Relaxed structures: Tl(0001) on C-ended WC(0001) (tungsten carbide structure)

The metal film is strained to fit the substrate, and the learned potential PET-MAD placed it. DFT then relaxed the substrate's upper half and the film's two nearest planes, with the rest of the film rigid.

The substrate's slab alone (39 C and 39 W atoms), relaxed in r2SCAN+rVV10:
78
Lattice="-7.2667 -7.5518 0 2.9067 -10.0691 0 0 0 28.6295" pbc="T T F"
W -2.907 -15.104 5.5
W -4.36 -12.587 5.5
W -1.454 -12.587 5.5
W -5.814 -10.07 5.5
W -2.907 -10.07 5.5
W 0 -10.07 5.5
W -4.36 -7.552 5.5
W -1.454 -7.552 5.5
W 1.453 -7.552 5.5
W -2.907 -5.035 5.5
W 0 -5.035 5.5
W -1.454 -2.518 5.5
W 0 0 5.5
C -4.36 -15.943 6.859
C -2.907 -13.426 6.859
C -4.36 -10.909 6.859
C -1.454 -10.909 6.859
C 1.453 -10.908 6.859
C -5.814 -8.391 6.859
C -2.907 -8.391 6.859
C 0 -8.391 6.859
C -4.36 -5.874 6.859
C -1.454 -5.874 6.859
C 1.453 -5.874 6.859
C -2.907 -3.357 6.859
C 0 -3.357 6.859
W -2.907 -15.104 8.296
W -4.36 -12.586 8.296
W -1.453 -12.586 8.296
W -5.813 -10.069 8.296
W -2.907 -10.069 8.296
W 0 -10.069 8.296
W -4.36 -7.552 8.296
W -1.453 -7.552 8.296
W 1.453 -7.552 8.296
W -2.907 -5.035 8.296
W 0 -5.035 8.296
W -1.453 -2.517 8.296
W 0 0 8.296
C -4.36 -15.943 9.668
C -2.907 -13.425 9.668
C -4.36 -10.908 9.668
C -1.453 -10.908 9.668
C 1.453 -10.908 9.668
C -5.814 -8.391 9.668
C -2.907 -8.391 9.668
C 0 -8.391 9.668
C -4.36 -5.874 9.668
C -1.453 -5.874 9.668
C 1.453 -5.874 9.668
C -2.907 -3.356 9.668
C 0 -3.356 9.668
W -2.907 -15.104 11.188
W -4.36 -12.586 11.188
W -1.454 -12.586 11.188
W -5.814 -10.069 11.188
W -2.907 -10.069 11.188
W 0 -10.069 11.188
W -4.36 -7.552 11.188
W -1.454 -7.552 11.188
W 1.453 -7.552 11.188
W -2.907 -5.035 11.188
W 0 -5.035 11.188
W -1.454 -2.517 11.188
W 0 0 11.188
C -4.361 -15.943 12.274
C -2.908 -13.425 12.274
C -4.361 -10.908 12.274
C -1.454 -10.908 12.274
C 1.453 -10.908 12.274
C -5.814 -8.391 12.274
C -2.908 -8.391 12.274
C -0.001 -8.391 12.274
C -4.361 -5.873 12.274
C -1.454 -5.873 12.274
C 1.452 -5.873 12.274
C -2.908 -3.356 12.274
C -0.001 -3.356 12.274

The strained film alone (36 Tl atoms), relaxed in r2SCAN+rVV10:
36
Lattice="-7.2667 -7.5518 0 2.9067 -10.0691 0 0 0 28.6295" pbc="T T F"
Tl -4.474 -14.864 14.799
Tl -2.052 -12.347 14.799
Tl -5.443 -11.508 14.799
Tl 0.371 -9.83 14.799
Tl -3.021 -8.991 14.799
Tl -6.412 -8.151 14.799
Tl -0.598 -6.473 14.799
Tl -3.989 -5.634 14.799
Tl -1.567 -3.117 14.799
Tl -2.532 -14.304 17.484
Tl -0.11 -11.786 17.484
Tl -3.501 -10.947 17.484
Tl 2.312 -9.269 17.484
Tl -1.079 -8.43 17.484
Tl -4.47 -7.591 17.484
Tl 1.343 -5.913 17.484
Tl -2.048 -5.074 17.484
Tl 0.374 -2.556 17.484
Tl -4.467 -14.859 20.072
Tl -2.045 -12.342 20.072
Tl -5.436 -11.503 20.072
Tl 0.377 -9.825 20.072
Tl -3.014 -8.986 20.072
Tl -6.405 -8.147 20.072
Tl -0.592 -6.468 20.072
Tl -3.983 -5.629 20.072
Tl -1.561 -3.112 20.072
Tl -2.529 -14.3 22.831
Tl -0.107 -11.783 22.831
Tl -3.498 -10.944 22.831
Tl 2.315 -9.265 22.831
Tl -1.076 -8.426 22.831
Tl -4.467 -7.587 22.831
Tl 1.346 -5.909 22.831
Tl -2.045 -5.07 22.831
Tl 0.377 -2.553 22.831
